Relaxed structures: Pnnm RuAs2(010) on Fd-3m Ge(110)

4 cells of RuAs2(010) on 3 of Ge(110), with [100] along [001]; the film is strained by +4.2% and +0.3% in the plane and −0.9% along its normal. The learned potential PET-MAD placed the film on the substrate, for up to three pairs of terminations. DFT then relaxed up to 6 Å on each side of the interface, with the rest of the substrate held and the rest of the film rigid, and the same atoms of each slab alone.

The interface (64 As, 66 Ge, 6 H and 32 Ru atoms), relaxed in r2SCAN+rVV10:
168
Lattice="0 5.658 0 -12.0024 0 0 0 0 60.48" pbc="T T F"
H -11.991 1.942 7.266
H -7.991 1.942 7.266
H -3.99 1.942 7.266
H -10.001 5.136 7.262
H -6 5.136 7.262
H -1.999 5.136 7.262
Ge -11.999 2.852 8.508
Ge -7.998 2.852 8.508
Ge -3.997 2.852 8.508
Ge -9.998 4.229 8.508
Ge -5.997 4.229 8.508
Ge -1.997 4.229 8.508
Ge -9.998 0.001 10.479
Ge -5.998 0.001 10.479
Ge -1.997 0.001 10.479
Ge -11.998 1.418 10.479
Ge -7.998 1.418 10.479
Ge -3.997 1.418 10.479
Ge -12.001 2.829 12.482
Ge -8 2.829 12.482
Ge -3.999 2.829 12.482
Ge -9.999 4.246 12.481
Ge -5.999 4.246 12.481
Ge -1.998 4.246 12.481
Ge -10.002 0 14.482
Ge -6.001 0 14.482
Ge -2 0 14.482
Ge -8.002 1.415 14.482
Ge -4.001 1.415 14.482
Ge 0 1.415 14.482
Ge -8.002 2.829 16.483
Ge -4.001 2.829 16.483
Ge 0 2.829 16.483
Ge -10.002 4.244 16.483
Ge -6.001 4.244 16.483
Ge -2 4.244 16.483
Ge -10.002 0 18.483
Ge -6.001 0 18.483
Ge -2 0 18.483
Ge -8.002 1.415 18.483
Ge -4.001 1.415 18.483
Ge 0 1.415 18.483
Ge -8.002 2.829 20.483
Ge -4.001 2.829 20.483
Ge 0 2.829 20.483
Ge -10.002 4.244 20.483
Ge -6.001 4.244 20.483
Ge -2 4.244 20.483
Ge -10.002 0 22.484
Ge -6.001 0 22.484
Ge -2 0 22.484
Ge -8.002 1.415 22.484
Ge -4.001 1.415 22.484
Ge 0 1.415 22.484
Ge -7.985 2.864 24.427
Ge -11.991 2.822 24.489
Ge -3.95 2.834 24.466
Ge -5.961 4.228 24.478
Ge -10.002 4.256 24.508
Ge -1.961 4.278 24.544
Ge -7.943 1.373 26.33
Ge -3.974 1.369 26.419
Ge -9.947 0.01 26.525
Ge -11.952 1.447 26.52
Ge -5.966 5.619 26.483
Ge -1.95 5.649 26.628
Ge -7.882 2.862 28.203
Ge -4.083 2.876 28.312
Ge -11.789 3.022 28.425
Ge -9.74 4.41 28.636
Ge -6.011 4.388 28.613
Ge -2.066 4.329 28.778
As -1.728 1.413 30.161
As -7.781 1.518 30.238
As -10.935 1.528 30.321
As -4.597 1.494 30.305
Ru -9.339 5.404 30.93
Ru -6.214 5.391 30.913
Ru -3.161 5.29 31.081
Ru -0.287 5.301 31.148
As -1.744 3.39 31.837
As -7.756 3.536 31.777
As -4.73 3.502 31.826
As -10.752 3.498 31.856
As -9.236 0.643 33.234
As -6.255 0.645 33.225
As -3.259 0.597 33.283
As -0.247 0.594 33.308
Ru -1.756 2.437 34.081
Ru -10.728 2.474 34.075
Ru -7.75 2.498 34.05
Ru -4.764 2.484 34.066
As -9.246 4.326 34.863
As -6.249 4.329 34.857
As -3.243 4.291 34.886
As -0.255 4.271 34.894
As -10.75 1.486 36.317
As -7.75 1.486 36.317
As -4.749 1.486 36.317
As -1.748 1.486 36.317
Ru -9.25 5.297 37.124
Ru -6.249 5.297 37.124
Ru -3.249 5.297 37.124
Ru -0.248 5.297 37.124
As -10.75 3.45 37.933
As -7.749 3.45 37.933
As -4.749 3.45 37.933
As -1.748 3.45 37.933
As -9.248 0.621 39.386
As -6.247 0.621 39.386
As -3.246 0.621 39.386
As -0.246 0.621 39.386
Ru -10.748 2.468 40.194
Ru -7.748 2.468 40.194
Ru -4.747 2.468 40.194
Ru -1.746 2.468 40.194
As -9.248 4.314 41.002
As -6.247 4.314 41.002
As -3.247 4.314 41.002
As -0.246 4.314 41.002
As -10.75 1.486 42.455
As -7.75 1.486 42.455
As -4.749 1.486 42.455
As -1.748 1.486 42.455
Ru -9.25 5.297 43.262
Ru -6.249 5.297 43.262
Ru -3.249 5.297 43.262
Ru -0.248 5.297 43.262
As -10.75 3.45 44.071
As -7.749 3.45 44.071
As -4.749 3.45 44.071
As -1.748 3.45 44.071
As -9.248 0.621 45.524
As -6.247 0.621 45.524
As -3.246 0.621 45.524
As -0.246 0.621 45.524
Ru -10.748 2.468 46.332
Ru -7.748 2.468 46.332
Ru -4.747 2.468 46.332
Ru -1.746 2.468 46.332
As -9.248 4.314 47.14
As -6.247 4.314 47.14
As -3.247 4.314 47.14
As -0.246 4.314 47.14
As -10.745 1.461 48.574
As -7.745 1.461 48.574
As -4.744 1.461 48.574
As -1.744 1.461 48.574
Ru -9.245 5.303 49.39
Ru -6.244 5.303 49.39
Ru -3.244 5.303 49.39
Ru -0.243 5.303 49.39
As -10.745 3.454 50.162
As -7.744 3.454 50.162
As -4.744 3.454 50.162
As -1.743 3.454 50.162
As -9.242 0.658 51.665
As -6.242 0.658 51.665
As -3.241 0.658 51.665
As -0.241 0.658 51.665
Ru -10.75 2.555 52.342
Ru -7.75 2.555 52.342
Ru -4.749 2.555 52.342
Ru -1.748 2.555 52.342
As -9.249 4.298 53.221
As -6.248 4.298 53.221
As -3.248 4.298 53.221
As -0.247 4.298 53.221

The strained slab of Pnnm RuAs2(010) alone (64 As and 32 Ru atoms), relaxed in r2SCAN+rVV10:
96
Lattice="0 5.658 0 -12.0024 0 0 0 0 36" pbc="T T F"
As -10.685 1.405 6.459
As -7.684 1.405 6.459
As -4.683 1.405 6.459
As -1.683 1.405 6.459
Ru -9.184 5.343 7.422
Ru -6.184 5.343 7.422
Ru -3.183 5.344 7.422
Ru -0.183 5.343 7.422
As -10.685 3.411 8.046
As -7.684 3.411 8.046
As -4.684 3.411 8.046
As -1.683 3.411 8.046
As -9.185 0.605 9.549
As -6.184 0.605 9.549
As -3.183 0.605 9.549
As -0.183 0.605 9.549
Ru -10.685 2.451 10.338
Ru -7.684 2.451 10.338
Ru -4.684 2.451 10.338
Ru -1.683 2.451 10.338
As -9.185 4.274 11.147
As -6.184 4.274 11.147
As -3.184 4.274 11.147
As -0.183 4.274 11.147
As -10.684 1.476 12.589
As -7.683 1.476 12.589
As -4.683 1.476 12.589
As -1.682 1.476 12.589
Ru -9.184 5.286 13.396
Ru -6.183 5.286 13.396
Ru -3.182 5.286 13.396
Ru -0.182 5.286 13.396
As -10.684 3.44 14.205
As -7.683 3.44 14.205
As -4.682 3.44 14.205
As -1.682 3.44 14.205
As -9.181 0.611 15.658
As -6.181 0.611 15.658
As -3.18 0.611 15.658
As -0.179 0.611 15.658
Ru -10.682 2.457 16.466
Ru -7.681 2.457 16.466
Ru -4.681 2.457 16.466
Ru -1.68 2.457 16.466
As -9.182 4.303 17.274
As -6.181 4.303 17.274
As -3.181 4.303 17.274
As -0.18 4.303 17.274
As -10.684 1.476 18.727
As -7.683 1.476 18.727
As -4.683 1.476 18.727
As -1.682 1.476 18.727
Ru -9.184 5.286 19.534
Ru -6.183 5.286 19.534
Ru -3.182 5.286 19.534
Ru -0.182 5.286 19.534
As -10.684 3.44 20.343
As -7.683 3.44 20.343
As -4.682 3.44 20.343
As -1.682 3.44 20.343
As -9.181 0.611 21.796
As -6.181 0.611 21.796
As -3.18 0.611 21.796
As -0.179 0.611 21.796
Ru -10.682 2.457 22.604
Ru -7.681 2.457 22.604
Ru -4.681 2.457 22.604
Ru -1.68 2.457 22.604
As -9.182 4.303 23.412
As -6.181 4.303 23.412
As -3.181 4.303 23.412
As -0.18 4.303 23.412
As -10.679 1.45 24.846
As -7.679 1.45 24.846
As -4.678 1.45 24.846
As -1.677 1.45 24.846
Ru -9.179 5.293 25.662
Ru -6.178 5.293 25.662
Ru -3.178 5.293 25.662
Ru -0.177 5.293 25.662
As -10.679 3.443 26.434
As -7.678 3.443 26.434
As -4.677 3.443 26.434
As -1.677 3.443 26.434
As -9.176 0.647 27.937
As -6.176 0.647 27.937
As -3.175 0.647 27.937
As -0.174 0.647 27.937
Ru -10.684 2.544 28.614
Ru -7.683 2.544 28.614
Ru -4.683 2.544 28.614
Ru -1.682 2.544 28.614
As -9.183 4.287 29.494
As -6.182 4.287 29.494
As -3.182 4.287 29.494
As -0.181 4.287 29.494
